Relaxed point defects in Lu3Ga5O12 (Ia-3d)

Each is one defect in a periodic cell, named by the atoms that it adds and removes. Nearby atoms may have rearranged, and its site needn't be the most stable one. Unless it was free, the lattice is the bulk crystal's, which may come from another functional.

W in place of one Lu atom (Ga20Lu11O48W, charge +3), loosely relaxed in HSE06:
80
Lattice="6.0858 6.0858 -6.0858 6.0858 6.0858 6.0858 6.0858 -6.0858 -6.0858" pbc="T T T"
O 12.071 0.456 -10.258
Ga 10.649 0.002 -9.134
Ga 9.143 3.039 -9.108
O 13.304 2.091 -8.825
O 9.484 1.206 -8.435
Ga 12.148 2.974 -7.607
O 8.456 3.397 -7.267
O 7.896 -0.325 -6.766
O 6.768 -4.282 -6.379
O 11.487 1.804 -6.381
O 12.846 4.221 -6.444
Ga 9.112 -1.518 -6.07
Ga 12.158 0.011 -6.053
Lu 9.107 1.519 -6.078
Lu 15.194 4.565 -6.102
Ga 12.159 6.061 -6.086
Ga 9.154 4.562 -6.021
O 6.76 1.865 -5.731
O 10.338 -0.328 -5.403
O 13.983 6.41 -5.412
O 7.999 5.777 -5.129
O 8.452 -2.755 -4.851
O 14.544 2.684 -4.911
O 9.814 3.335 -4.851
Lu 6.09 -2.968 -4.594
Lu 12.196 3.03 -4.568
Ga 6.062 3.113 -4.568
O 6.399 -0.701 -4.273
O 12.54 0.671 -4.272
O 11.818 5.389 -4.253
O 8.764 1.225 -3.719
O 15.573 4.879 -3.745
O 9.231 7.209 -3.497
O 4.917 2.368 -3.356
O 13.405 8.45 -3.371
O 7.213 4.019 -3.349
Ga 9.146 3.005 -3.056
Ga 9.133 -3.011 -3.032
Lu 4.566 -0.004 -3.046
Ga 7.579 0 -3.046
Lu 10.652 -0.003 -3.044
W 7.609 6.083 -3.037
Ga 10.654 6.085 -3.046
Lu 13.696 6.085 -3.046
O 4.913 -2.369 -2.734
O 10.967 2.357 -2.72
O 13.407 3.721 -2.722
O 9.24 4.951 -2.596
O 8.764 -1.224 -2.373
O 2.735 1.227 -2.348
O 5.979 5.638 -1.915
O 6.397 0.7 -1.818
O 11.818 6.782 -1.839
Lu 6.089 2.962 -1.494
Ga 12.192 3.023 -1.529
Lu 12.194 9.139 -1.527
O 8.451 2.752 -1.244
O 3.777 3.419 -1.219
O 9.816 8.835 -1.241
O 8.006 6.386 -0.974
O 4.217 -0.312 -0.679
O 10.342 0.325 -0.686
O 11.441 4.257 -0.38
Lu 3.039 1.547 -0.082
Ga 9.156 7.608 -0.074
Ga 9.114 1.515 -0.024
Ga 12.159 6.108 -0.006
Lu 9.13 4.532 0.077
O 6.765 4.282 0.286
O 11.49 10.367 0.291
O 5.353 1.827 0.374
O 10.301 6.396 0.672
O 9.863 2.664 1.212
Ga 6.102 3.062 1.524
O 8.819 4.856 2.34
O 4.874 3.724 2.714
Ga 7.638 6.085 3.039
Ga 9.145 9.131 3.016
O 6.454 5.411 4.263
Ga 6.082 6.073 6.049

W in place of one Lu atom (Ga20Lu11O48W, charge +2, atomic moments summing to 1 μB), relaxed in HSE06:
80
Lattice="6.0858 6.0858 -6.0858 6.0858 6.0858 6.0858 6.0858 -6.0858 -6.0858" pbc="T T T"
O 12.028 0.496 -10.245
Ga 10.645 -0.012 -9.117
Ga 9.141 3.042 -9.117
Ga 15.203 3.053 -9.113
O 13.334 2.159 -8.807
O 9.472 1.206 -8.437
Ga 12.158 2.989 -7.605
O 8.45 3.389 -7.278
O 7.903 -0.328 -6.764
O 6.763 -4.276 -6.382
O 11.48 1.811 -6.39
O 12.848 4.233 -6.434
Ga 9.118 -1.52 -6.069
Ga 12.174 0.014 -6.078
Lu 9.115 1.521 -6.081
Lu 15.201 4.564 -6.093
Ga 12.158 6.072 -6.088
Ga 9.141 4.56 -6.035
O 6.764 1.854 -5.739
O 10.344 -0.328 -5.405
O 13.986 6.413 -5.41
O 7.965 5.762 -5.203
O 8.45 -2.749 -4.855
O 14.535 2.693 -4.899
O 9.819 3.345 -4.857
Lu 6.092 -2.997 -4.579
Lu 12.184 3.035 -4.567
Ga 6.074 3.101 -4.572
O 6.4 -0.703 -4.267
O 12.529 0.677 -4.272
O 11.826 5.393 -4.251
O 8.77 1.226 -3.723
O 15.555 4.877 -3.739
O 9.27 7.2 -3.54
O 4.908 2.371 -3.362
O 7.253 3.95 -3.383
O 13.399 8.449 -3.373
Ga 9.124 3.033 -3.059
Lu 4.564 0.001 -3.045
Ga 7.584 0.003 -3.044
Lu 10.65 -0.001 -3.045
W 7.606 6.086 -3.044
Ga 10.653 6.072 -3.034
Lu 13.692 6.086 -3.046
O 4.905 -2.366 -2.728
O 10.954 2.36 -2.718
O 13.395 3.718 -2.717
O 9.284 4.943 -2.502
O 8.772 -1.219 -2.368
O 2.727 1.222 -2.343
O 5.929 5.542 -1.902
O 6.398 0.703 -1.823
O 11.83 6.779 -1.836
Lu 6.09 3.011 -1.509
Ga 12.18 3.023 -1.525
Lu 12.184 9.134 -1.525
O 8.439 2.736 -1.236
O 3.764 3.408 -1.217
O 9.817 8.831 -1.233
O 7.96 6.423 -0.911
O 4.222 -0.318 -0.681
O 10.346 0.325 -0.677
O 11.448 4.256 -0.367
Ga 9.139 7.613 -0.06
Lu 3.035 1.535 -0.05
Ga 9.117 1.518 -0.018
Lu 9.122 4.549 0.03
Ga 12.16 6.102 -0.003
Ga 12.182 12.153 -0.013
O 6.774 4.276 0.304
O 11.482 10.359 0.296
O 5.357 1.833 0.361
O 10.304 6.402 0.67
O 9.856 2.68 1.208
Ga 6.095 3.058 1.523
O 8.816 4.864 2.338
O 4.866 3.717 2.715
Ga 7.628 6.084 3.037
Ga 9.139 9.129 3.024
O 6.442 5.409 4.261

W in place of one Lu atom (Ga20Lu11O48W, charge +1, atomic moments summing to 2 μB), relaxed in HSE06:
80
Lattice="6.0858 6.0858 -6.0858 6.0858 6.0858 6.0858 6.0858 -6.0858 -6.0858" pbc="T T T"
O 11.965 0.68 -10.255
Ga 10.668 -0.001 -9.132
Ga 9.145 3.038 -9.116
O 13.417 2.213 -8.793
O 9.473 1.201 -8.434
Ga 12.191 2.988 -7.615
O 8.448 3.382 -7.278
O 7.906 -0.322 -6.774
O 6.779 -4.263 -6.407
O 11.478 1.81 -6.412
O 12.855 4.231 -6.429
Ga 9.118 -1.519 -6.087
Lu 9.122 1.523 -6.083
Lu 15.209 4.562 -6.095
Ga 6.088 6.086 -6.077
Ga 12.158 6.069 -6.085
Ga 9.111 4.568 -6.035
O 6.77 1.852 -5.747
O 10.347 -0.33 -5.417
O 13.991 6.407 -5.404
O 7.886 5.745 -5.258
O 8.439 -2.725 -4.87
O 14.534 2.701 -4.899
O 9.825 3.365 -4.857
Lu 6.098 -3.027 -4.578
Lu 12.181 3.036 -4.571
Ga 6.106 3.097 -4.563
O 6.4 -0.686 -4.266
O 12.513 0.678 -4.266
O 11.831 5.388 -4.248
O 8.79 1.22 -3.726
O 15.559 4.883 -3.743
O 9.338 7.209 -3.727
O 4.916 2.375 -3.364
O 7.331 3.872 -3.384
O 13.397 8.444 -3.367
Lu 4.564 -0.002 -3.046
Ga 7.597 -0.001 -3.046
Lu 10.65 -0.001 -3.045
Ga 9.13 3.054 -3.044
W 7.609 6.085 -3.046
Ga 10.635 6.085 -3.046
Lu 13.696 6.085 -3.046
Ga 9.13 9.116 -3.047
O 4.915 -2.376 -2.727
O 10.957 2.371 -2.717
O 13.397 3.726 -2.725
O 8.79 -1.221 -2.366
O 2.731 1.219 -2.36
O 9.339 4.961 -2.365
O 5.879 5.404 -1.922
O 6.4 0.685 -1.826
O 11.831 6.782 -1.845
Lu 6.099 3.026 -1.513
Ga 12.185 3.04 -1.527
Lu 12.181 9.135 -1.521
O 8.439 2.724 -1.222
O 3.751 3.386 -1.216
O 9.824 8.805 -1.235
O 7.886 6.424 -0.834
O 4.217 -0.32 -0.671
O 10.347 0.33 -0.674
O 11.467 4.255 -0.347
Ga 9.112 7.601 -0.058
Lu 3.033 1.53 -0.019
Ga 9.118 1.518 -0.004
Lu 9.119 4.554 0.014
Ga 6.087 6.083 -0.015
Ga 12.158 6.1 -0.007
O 5.38 1.829 0.341
O 6.779 4.261 0.315
O 11.478 10.36 0.321
O 10.302 6.405 0.665
O 9.837 2.698 1.21
Ga 6.1 3.044 1.521
O 8.817 4.864 2.354
O 4.871 3.713 2.71
Ga 7.621 6.085 3.04
Ga 9.146 9.132 3.025
O 6.428 5.406 4.26

W in place of one Lu atom (Ga20Lu11O48W, atomic moments summing to 1 μB), relaxed in HSE06:
80
Lattice="6.0858 6.0858 -6.0858 6.0858 6.0858 6.0858 6.0858 -6.0858 -6.0858" pbc="T T T"
O 11.902 0.697 -10.281
Ga 10.661 -0.003 -9.131
Ga 9.143 3.041 -9.128
O 13.418 2.271 -8.779
O 9.456 1.204 -8.438
Ga 12.192 3.003 -7.609
O 8.444 3.372 -7.289
O 7.911 -0.327 -6.772
O 6.778 -4.265 -6.414
O 11.469 1.819 -6.412
O 12.856 4.241 -6.419
Ga 9.122 -1.527 -6.089
Lu 9.123 1.52 -6.087
Lu 15.209 4.561 -6.09
Ga 6.086 6.081 -6.063
Ga 12.158 6.08 -6.089
Ga 9.108 4.561 -6.05
O 6.77 1.839 -5.757
O 10.344 -0.333 -5.412
O 13.996 6.408 -5.404
O 7.882 5.73 -5.317
O 8.436 -2.719 -4.867
O 14.53 2.709 -4.887
O 9.83 3.364 -4.866
Lu 6.11 -3.073 -4.558
Lu 12.177 3.039 -4.568
Ga 6.106 3.078 -4.567
O 6.404 -0.686 -4.26
O 12.502 0.682 -4.262
O 11.844 5.39 -4.252
O 8.799 1.214 -3.731
O 15.542 4.877 -3.739
O 9.398 7.234 -3.745
O 4.905 2.368 -3.37
O 7.331 3.811 -3.398
O 13.389 8.442 -3.37
Lu 4.564 -0.003 -3.045
Ga 7.603 -0.002 -3.046
Lu 10.65 -0.002 -3.045
Ga 3.057 3.039 -3.049
Ga 9.128 3.065 -3.048
W 7.608 6.084 -3.045
Ga 10.639 6.083 -3.045
Lu 13.693 6.083 -3.045
Ga 9.128 9.102 -3.042
O 4.905 -2.373 -2.72
O 10.957 2.364 -2.715
O 13.389 3.724 -2.721
O 8.799 -1.218 -2.36
O 2.724 1.211 -2.361
O 9.4 4.931 -2.344
O 5.815 5.382 -1.894
O 6.404 0.68 -1.831
O 11.844 6.776 -1.839
Ga 12.178 3.041 -1.521
Lu 6.11 3.068 -1.533
Lu 12.177 9.127 -1.522
O 8.436 2.714 -1.223
O 3.737 3.369 -1.21
O 9.83 8.803 -1.224
O 7.882 6.437 -0.776
O 4.224 -0.328 -0.674
O 10.344 0.328 -0.677
O 11.477 4.247 -0.331
Lu 3.019 1.51 0.025
Ga 9.122 1.522 -0.001
Lu 9.105 4.571 -0.03
Ga 6.086 6.086 -0.028
Ga 12.157 6.086 -0.002
Ga 9.108 7.605 -0.041
O 5.391 1.834 0.326
O 6.779 4.261 0.323
O 11.47 10.348 0.321
O 10.309 6.408 0.67
O 9.824 2.712 1.204
Ga 6.092 3.039 1.516
O 8.81 4.869 2.356
O 4.871 3.716 2.71
Ga 7.612 6.083 3.04
O 6.415 5.399 4.257

W in place of one Lu atom (Ga20Lu11O48W, charge -1), relaxed in HSE06:
80
Lattice="6.0858 6.0858 -6.0858 6.0858 6.0858 6.0858 6.0858 -6.0858 -6.0858" pbc="T T T"
Ga 12.163 0.006 -12.145
O 11.848 0.764 -10.321
Ga 10.696 -0.001 -9.132
Ga 9.15 3.039 -9.128
O 13.447 2.334 -8.782
O 9.465 1.202 -8.44
Ga 12.205 3.001 -7.611
O 8.447 3.365 -7.289
O 7.913 -0.318 -6.783
O 6.783 -4.253 -6.433
O 11.465 1.825 -6.414
O 12.856 4.243 -6.411
Ga 9.124 -1.523 -6.106
Lu 9.128 1.521 -6.088
Lu 15.215 4.562 -6.089
Ga 12.153 6.082 -6.085
Ga 9.098 4.565 -6.046
O 6.77 1.841 -5.767
O 10.339 -0.332 -5.411
O 7.857 5.735 -5.377
O 13.998 6.403 -5.395
O 8.433 -2.698 -4.879
O 14.532 2.718 -4.888
O 9.838 3.366 -4.872
Lu 6.129 -3.082 -4.557
Lu 12.174 3.04 -4.568
Ga 6.119 3.083 -4.566
O 6.406 -0.668 -4.259
O 12.492 0.688 -4.257
O 11.836 5.393 -4.249
O 9.464 7.282 -3.812
O 8.812 1.208 -3.737
O 15.551 4.883 -3.738
O 4.908 2.369 -3.375
O 7.361 3.75 -3.395
O 13.389 8.435 -3.363
Ga 9.141 9.099 -3.052
Lu 4.566 -0.001 -3.046
Ga 7.611 -0.001 -3.046
Lu 10.651 -0.001 -3.046
Ga 3.063 3.044 -3.05
Ga 9.141 3.072 -3.039
W 7.607 6.087 -3.047
Ga 10.605 6.085 -3.046
Lu 13.693 6.085 -3.046
O 4.908 -2.371 -2.716
O 10.964 2.36 -2.714
O 13.389 3.735 -2.729
O 8.812 -1.209 -2.354
O 2.725 1.212 -2.378
O 9.465 4.887 -2.278
O 5.761 5.32 -1.857
O 6.406 0.666 -1.832
O 11.836 6.777 -1.844
Lu 6.128 3.079 -1.535
Ga 12.178 3.059 -1.523
Lu 12.174 9.13 -1.523
O 8.433 2.697 -1.212
O 3.724 3.356 -1.213
O 9.838 8.804 -1.22
O 4.223 -0.33 -0.674
O 10.34 0.331 -0.68
O 7.857 6.435 -0.717
O 11.494 4.251 -0.315
Lu 3.004 1.512 0.036
Ga 9.124 1.522 0.014
Lu 9.091 4.574 -0.041
Ga 6.078 6.078 -0.033
Ga 12.153 6.088 -0.007
Ga 9.098 7.605 -0.045
O 5.408 1.834 0.31
O 6.783 4.251 0.341
O 11.465 10.345 0.323
O 10.309 6.413 0.669
O 9.81 2.728 1.206
Ga 6.091 3.026 1.517
O 8.811 4.871 2.372
O 4.878 3.724 2.709
Ga 7.606 6.085 3.04
O 6.406 5.396 4.25

Cl in place of one O atom (ClGa20Lu12O47, charge +1), loosely relaxed in r2SCAN:
80
Lattice="6.0858 6.0858 -6.0858 6.0858 6.0858 6.0858 6.0858 -6.0858 -6.0858" pbc="T T T"
Ga 12.136 0.002 -12.125
O 11.838 0.727 -10.351
Ga 10.618 0.006 -9.196
Ga 9.167 3.009 -9.131
O 13.397 2.336 -8.823
O 9.465 1.214 -8.415
Ga 12.199 3.036 -7.619
O 8.426 3.43 -7.311
O 7.919 -0.307 -6.786
O 6.784 -4.272 -6.429
O 11.502 1.83 -6.405
O 12.863 4.286 -6.432
Ga 12.106 -0.055 -6.321
Ga 9.129 -1.507 -6.099
Lu 9.123 1.535 -6.083
Ga 9.15 4.574 -6.055
Lu 15.204 4.563 -6.077
O 6.781 1.829 -5.767
O 10.377 -0.309 -5.425
O 7.915 5.773 -5.409
O 13.989 6.423 -5.386
O 8.436 -2.698 -4.879
O 14.539 2.753 -4.894
O 9.835 3.371 -4.867
Lu 6.09 -3.036 -4.583
Ga 6.076 3.034 -4.566
Lu 12.112 3.262 -4.581
O 6.409 -0.698 -4.279
O 11.838 5.446 -4.262
Cl 12.775 0.739 -4.207
O 8.807 1.191 -3.761
O 15.495 4.885 -3.75
O 9.46 7.302 -3.753
O 4.856 2.335 -3.377
O 7.315 3.719 -3.393
O 13.38 8.453 -3.362
Lu 4.611 0.011 -3.076
Ga 7.597 -0.004 -3.065
Lu 7.623 6.075 -3.095
Lu 10.565 -0.042 -2.961
Ga 9.124 3.025 -3.038
Ga 15.201 3.042 -3.049
Ga 10.639 6.103 -3.024
Lu 13.688 6.112 -3.033
O 4.905 -2.362 -2.727
O 10.943 2.324 -2.736
O 13.361 3.746 -2.736
O 9.461 4.863 -2.357
O 8.778 -1.217 -2.339
O 2.789 1.186 -2.246
O 5.743 5.333 -1.956
O 6.417 0.711 -1.852
O 11.843 6.786 -1.826
Lu 6.085 3.015 -1.552
Ga 12.159 3.019 -1.535
Lu 12.131 9.09 -1.508
O 8.422 2.714 -1.222
O 3.735 3.386 -1.229
O 9.822 8.8 -1.228
O 7.902 6.407 -0.775
O 4.275 -0.335 -0.691
O 10.324 0.326 -0.695
O 11.471 4.25 -0.344
Ga 6.094 0.042 -0.022
Lu 3.075 1.549 0.021
Ga 9.111 1.527 -0.002
Lu 9.125 4.564 -0.023
Ga 12.165 6.076 -0.014
Ga 9.102 7.606 -0.02
O 5.395 1.855 0.312
O 6.768 4.27 0.273
O 11.436 10.341 0.363
O 10.316 6.402 0.68
O 9.827 2.716 1.2
Ga 6.095 3.074 1.512
O 8.858 4.828 2.398
O 4.866 3.76 2.707
Ga 3.04 3.036 3.035
Ga 7.834 5.816 3.514
O 6.338 5.325 4.338

Cl in place of one O atom (ClGa20Lu12O47, charge -1), loosely relaxed in r2SCAN:
80
Lattice="6.0858 6.0858 -6.0858 6.0858 6.0858 6.0858 6.0858 -6.0858 -6.0858" pbc="T T T"
O 11.822 0.731 -10.359
Ga 10.638 -0.013 -9.192
O 13.387 2.339 -8.818
O 9.482 1.18 -8.437
Ga 12.192 3.049 -7.61
O 8.339 3.129 -7.304
O 7.925 -0.319 -6.754
O 6.774 -4.284 -6.447
O 11.509 1.839 -6.384
O 12.904 4.283 -6.442
Ga 12.14 -0.029 -6.255
Ga 9.028 4.655 -6.307
Ga 9.147 -1.515 -6.071
Ga 6.073 -0.025 -6.071
Lu 15.223 4.568 -6.094
Ga 6.078 6.056 -6.053
Lu 9.129 1.536 -6.05
O 6.743 1.787 -5.717
O 10.396 -0.321 -5.388
O 14.027 6.423 -5.388
O 7.873 5.761 -5.253
O 9.778 3.465 -4.968
O 8.418 -2.725 -4.892
O 14.536 2.787 -4.916
Lu 6.076 -3.062 -4.58
Ga 6.096 3.034 -4.552
Lu 12.098 3.253 -4.595
O 6.396 -0.726 -4.251
O 11.891 5.447 -4.235
Cl 12.84 0.722 -4.128
O 8.813 1.218 -3.763
O 15.509 4.876 -3.754
O 9.478 7.312 -3.752
O 4.887 2.351 -3.368
O 7.308 3.731 -3.363
O 13.355 8.4 -3.406
Ga 7.604 0.012 -3.08
Ga 9.129 3.079 -3.095
Ga 15.209 3.053 -3.058
Lu 7.63 6.082 -3.083
Ga 15.214 9.079 -3.056
Lu 10.618 -0.052 -2.981
Lu 4.558 0.014 -3.016
Ga 10.653 6.102 -3.045
Lu 13.702 6.105 -3.002
O 10.939 2.37 -2.778
O 4.876 -2.378 -2.704
O 13.36 3.771 -2.731
O 8.793 -1.211 -2.367
O 9.468 4.883 -2.36
O 2.824 1.305 -2.329
O 6.456 0.741 -1.859
O 5.762 5.371 -1.92
O 11.843 6.763 -1.808
Lu 6.088 3.029 -1.546
Ga 12.163 3.017 -1.549
Lu 12.133 9.066 -1.51
O 8.451 2.74 -1.228
O 3.771 3.42 -1.212
O 9.813 8.794 -1.232
O 10.33 0.336 -0.704
O 7.916 6.418 -0.749
O 4.417 -0.288 -0.606
O 11.472 4.233 -0.334
Ga 6.152 0.064 0.002
Lu 3.077 1.495 -0.044
Ga 9.129 1.537 -0.025
Lu 9.107 4.569 0.036
Ga 9.106 7.612 0.005
O 5.415 1.883 0.305
O 6.776 4.278 0.266
O 11.431 10.321 0.378
O 10.317 6.405 0.698
O 9.846 2.691 1.202
Ga 6.096 3.092 1.503
O 8.81 4.786 2.326
O 4.847 3.732 2.684
Ga 3.038 3.03 3.018
Ga 8.027 5.644 3.88
O 6.224 5.268 4.305

Cl in place of one O atom (ClGa20Lu12O47, atomic moments summing to 0.8 μB), loosely relaxed in r2SCAN:
80
Lattice="6.0858 6.0858 -6.0858 6.0858 6.0858 6.0858 6.0858 -6.0858 -6.0858" pbc="T T T"
Ga 12.142 -0.016 -12.135
O 11.834 0.723 -10.353
Ga 10.63 0 -9.184
Ga 9.158 3.006 -9.139
O 13.395 2.332 -8.819
O 9.475 1.204 -8.419
Ga 12.199 3.036 -7.612
O 8.398 3.291 -7.298
O 7.927 -0.313 -6.769
O 6.777 -4.279 -6.433
O 11.511 1.831 -6.386
O 12.883 4.282 -6.435
Ga 9.097 4.605 -6.158
Ga 9.143 -1.509 -6.079
Lu 9.127 1.533 -6.067
Lu 15.214 4.567 -6.086
O 6.772 1.812 -5.751
O 10.388 -0.311 -5.397
O 14.004 6.423 -5.383
O 7.894 5.762 -5.334
O 8.429 -2.715 -4.886
O 14.536 2.775 -4.906
O 9.811 3.416 -4.909
Lu 6.085 -3.049 -4.581
Ga 6.094 3.034 -4.561
Lu 12.114 3.24 -4.585
O 6.405 -0.71 -4.268
O 11.862 5.439 -4.25
Cl 12.833 0.71 -4.142
O 8.808 1.204 -3.759
O 9.467 7.299 -3.757
O 15.504 4.887 -3.749
O 4.879 2.346 -3.375
O 7.317 3.728 -3.378
O 13.374 8.429 -3.375
Lu 4.579 0.019 -3.058
Ga 7.602 0 -3.069
Ga 9.13 3.047 -3.059
Ga 15.21 3.053 -3.052
Lu 7.625 6.075 -3.086
Lu 10.601 -0.052 -2.975
Ga 10.647 6.098 -3.033
Lu 13.697 6.109 -3.022
O 10.946 2.341 -2.756
O 4.9 -2.372 -2.716
O 13.361 3.763 -2.731
O 8.788 -1.219 -2.354
O 9.466 4.87 -2.353
O 2.821 1.27 -2.296
O 6.431 0.719 -1.854
O 5.755 5.356 -1.928
O 11.846 6.774 -1.82
Lu 6.088 3.023 -1.549
Ga 12.164 3.015 -1.541
Lu 12.128 9.086 -1.508
O 8.437 2.726 -1.224
O 3.763 3.411 -1.215
O 9.819 8.795 -1.23
O 7.912 6.411 -0.759
O 4.335 -0.321 -0.655
O 10.321 0.332 -0.696
O 11.473 4.242 -0.34
Ga 6.045 6.044 -0.188
Ga 6.118 0.044 -0.012
Lu 3.073 1.525 -0.023
Ga 9.116 1.531 -0.01
Lu 9.12 4.569 0.012
Ga 12.167 6.069 -0.003
Ga 9.103 7.61 -0.004
O 5.405 1.86 0.309
O 6.775 4.267 0.271
O 11.429 10.328 0.376
O 10.324 6.41 0.688
O 9.841 2.7 1.201
Ga 6.1 3.075 1.508
O 8.843 4.808 2.359
O 4.855 3.734 2.69
Ga 3.04 3.028 3.026
Ga 7.963 5.709 3.76
O 6.257 5.29 4.322

Cl in place of one O atom (ClGa20Lu12O47, charge +1), loosely relaxed in HSE06:
80
Lattice="6.0858 6.0858 -6.0858 6.0858 6.0858 6.0858 6.0858 -6.0858 -6.0858" pbc="T T T"
Ga 12.139 0 -12.125
O 11.837 0.718 -10.353
Ga 10.617 0.008 -9.198
Ga 9.168 3.012 -9.132
O 13.395 2.343 -8.82
O 9.462 1.214 -8.428
Ga 12.199 3.036 -7.617
O 8.435 3.421 -7.305
O 7.919 -0.31 -6.782
O 6.775 -4.27 -6.43
O 11.508 1.83 -6.406
O 12.858 4.287 -6.434
Ga 12.099 -0.059 -6.334
Ga 9.13 -1.507 -6.1
Lu 9.127 1.526 -6.084
Ga 9.149 4.573 -6.058
Lu 15.201 4.558 -6.07
O 6.776 1.829 -5.765
O 10.375 -0.312 -5.433
O 7.921 5.772 -5.41
O 13.99 6.425 -5.396
O 8.445 -2.696 -4.881
O 14.546 2.744 -4.893
O 9.826 3.371 -4.87
Lu 6.093 -3.037 -4.581
Ga 6.077 3.034 -4.567
Lu 12.103 3.273 -4.589
O 6.41 -0.69 -4.276
O 11.835 5.456 -4.258
Cl 12.77 0.74 -4.215
O 8.81 1.186 -3.751
O 15.496 4.89 -3.747
O 9.46 7.3 -3.745
O 4.859 2.341 -3.377
O 7.314 3.71 -3.392
O 13.376 8.46 -3.362
Lu 4.607 0.006 -3.075
Ga 7.598 -0.005 -3.065
Ga 15.202 3.046 -3.05
Lu 7.621 6.077 -3.09
Lu 10.569 -0.043 -2.957
Ga 9.125 3.024 -3.037
Ga 10.638 6.104 -3.022
Lu 13.688 6.112 -3.036
O 4.909 -2.37 -2.727
O 10.948 2.332 -2.738
O 13.358 3.737 -2.74
O 9.46 4.866 -2.366
O 8.78 -1.214 -2.343
O 2.787 1.182 -2.249
O 5.739 5.341 -1.962
O 6.417 0.705 -1.857
O 11.843 6.78 -1.827
Lu 6.085 3.017 -1.545
Ga 12.16 3.019 -1.537
Lu 12.134 9.09 -1.505
O 8.431 2.712 -1.22
O 3.727 3.387 -1.23
O 9.816 8.8 -1.226
O 7.901 6.408 -0.764
O 4.274 -0.336 -0.679
O 10.322 0.323 -0.689
O 11.479 4.247 -0.344
Ga 6.094 0.045 -0.023
Ga 9.113 1.527 -0.002
Lu 3.078 1.551 0.022
Lu 9.125 4.567 -0.026
Ga 12.166 6.075 -0.014
Ga 9.104 7.604 -0.021
O 5.404 1.858 0.318
O 6.763 4.272 0.278
O 11.443 10.338 0.361
O 10.314 6.403 0.674
O 9.819 2.718 1.196
Ga 6.092 3.079 1.515
O 8.856 4.83 2.408
O 4.867 3.754 2.713
Ga 3.037 3.036 3.035
Ga 7.835 5.82 3.508
O 6.349 5.331 4.338

Cl in place of one O atom (ClGa20Lu12O47, atomic moments summing to 0.7 μB), relaxed in HSE06:
80
Lattice="6.0858 6.0858 -6.0858 6.0858 6.0858 6.0858 6.0858 -6.0858 -6.0858" pbc="T T T"
Ga 12.14 -0.018 -12.132
O 11.831 0.716 -10.354
Ga 10.63 -0.001 -9.187
Ga 9.154 3.005 -9.142
O 13.393 2.342 -8.82
O 9.471 1.201 -8.438
Ga 12.198 3.037 -7.613
O 8.405 3.284 -7.295
O 7.928 -0.313 -6.764
O 6.772 -4.28 -6.439
O 11.516 1.832 -6.393
O 12.876 4.279 -6.436
Ga 12.128 -0.042 -6.28
Ga 9.097 4.602 -6.161
Ga 9.144 -1.507 -6.082
Lu 9.129 1.534 -6.065
Lu 15.211 4.562 -6.085
O 6.761 1.812 -5.747
O 10.387 -0.312 -5.407
O 14.001 6.422 -5.395
O 7.897 5.759 -5.336
O 8.437 -2.711 -4.889
O 14.551 2.767 -4.907
O 9.808 3.414 -4.909
Lu 6.086 -3.05 -4.581
Ga 6.094 3.034 -4.559
Lu 12.107 3.242 -4.586
O 6.41 -0.701 -4.267
O 11.862 5.444 -4.245
Cl 12.84 0.704 -4.141
O 8.811 1.202 -3.751
O 15.508 4.884 -3.743
O 9.47 7.3 -3.747
O 4.883 2.353 -3.374
O 7.315 3.718 -3.375
O 13.367 8.435 -3.378
Lu 4.588 0.021 -3.068
Ga 7.604 0.002 -3.069
Ga 9.129 3.05 -3.057
Ga 15.209 3.049 -3.054
Lu 7.627 6.076 -3.085
Lu 10.6 -0.047 -2.972
Ga 10.646 6.097 -3.034
Lu 13.697 6.105 -3.023
O 10.944 2.354 -2.751
O 4.9 -2.376 -2.715
O 13.36 3.753 -2.731
O 8.787 -1.215 -2.362
O 9.466 4.874 -2.36
O 2.822 1.266 -2.303
O 6.432 0.711 -1.858
O 5.753 5.367 -1.929
O 11.844 6.766 -1.821
Lu 6.088 3.021 -1.545
Ga 12.165 3.018 -1.542
Lu 12.127 9.079 -1.509
O 8.441 2.725 -1.219
O 3.755 3.413 -1.215
O 9.813 8.793 -1.23
O 7.914 6.411 -0.751
O 10.317 0.33 -0.691
O 4.335 -0.318 -0.642
O 11.483 4.24 -0.338
Ga 6.115 0.045 -0.012
Lu 3.079 1.533 -0.016
Ga 9.115 1.529 -0.01
Lu 9.116 4.568 0.012
Ga 12.167 6.068 -0.004
Ga 9.106 7.608 -0.006
O 5.413 1.864 0.313
O 6.768 4.269 0.275
O 11.438 10.325 0.375
O 10.321 6.406 0.678
O 9.831 2.701 1.197
Ga 6.096 3.08 1.51
O 8.839 4.811 2.375
O 4.855 3.731 2.694
Ga 3.039 3.029 3.025
Ga 7.958 5.716 3.761
O 6.263 5.298 4.322
